Relaxed crystal structures

Ag2HgGeTeSe3 (P1), relaxed in r2SCAN+rVV10:
{"group": "P1", "cell": {"a": 5.981, "b": 6.246, "c": 7.121, "alpha": 64.77, "beta": 64.71, "gamma": 89.64}, "sites": [["Ag", "1a", 0, 0, 0], ["Ag", "1a", 0.5383, 0.2507, 0.5835], ["Hg", "1a", 0.128, 0.7228, 0.4832], ["Ge", "1a", 0.4402, 0.5012, 0.0151], ["Te", "1a", 0.0236, 0.1689, 0.2934], ["Se", "1a", 0.5607, 0.6391, 0.2297], ["Se", "1a", 0.3169, 0.8082, 0.7597], ["Se", "1a", 0.7572, 0.3424, 0.8018]]}

Ag2HgGeTeSe3 (P1), relaxed in r2SCANh:
{"group": "P1", "cell": {"a": 6.114, "b": 6.199, "c": 7.25, "alpha": 65.44, "beta": 65.28, "gamma": 89.94}, "sites": [["Ag", "1a", 0, 0, 0], ["Ag", "1a", 0.6721, 0.2776, 0.5348], ["Hg", "1a", 0.2061, 0.749, 0.5051], ["Ge", "1a", 0.4889, 0.5233, 0.0027], ["Te", "1a", 0.1008, 0.1759, 0.258], ["Se", "1a", 0.5963, 0.6417, 0.2316], ["Se", "1a", 0.3748, 0.8488, 0.7631], ["Se", "1a", 0.816, 0.3859, 0.7869]]}

Ag2HgGeTeSe3 (Cm), relaxed in r2SCANh:
{"group": "Cm", "cell": {"a": 8.578, "b": 8.416, "c": 7.432, "beta": 124.26}, "sites": [["Ag", "4b", 0, 0.2288, 0], ["Hg", "2a", 0.4711, 0, 0.4906], ["Ge", "2a", 0.9642, 0, 0.4776], ["Te", "2a", 0.3295, 0, 0.7474], ["Se", "2a", 0.8541, 0, 0.707], ["Se", "4b", 0.366, 0.2728, 0.2467]]}
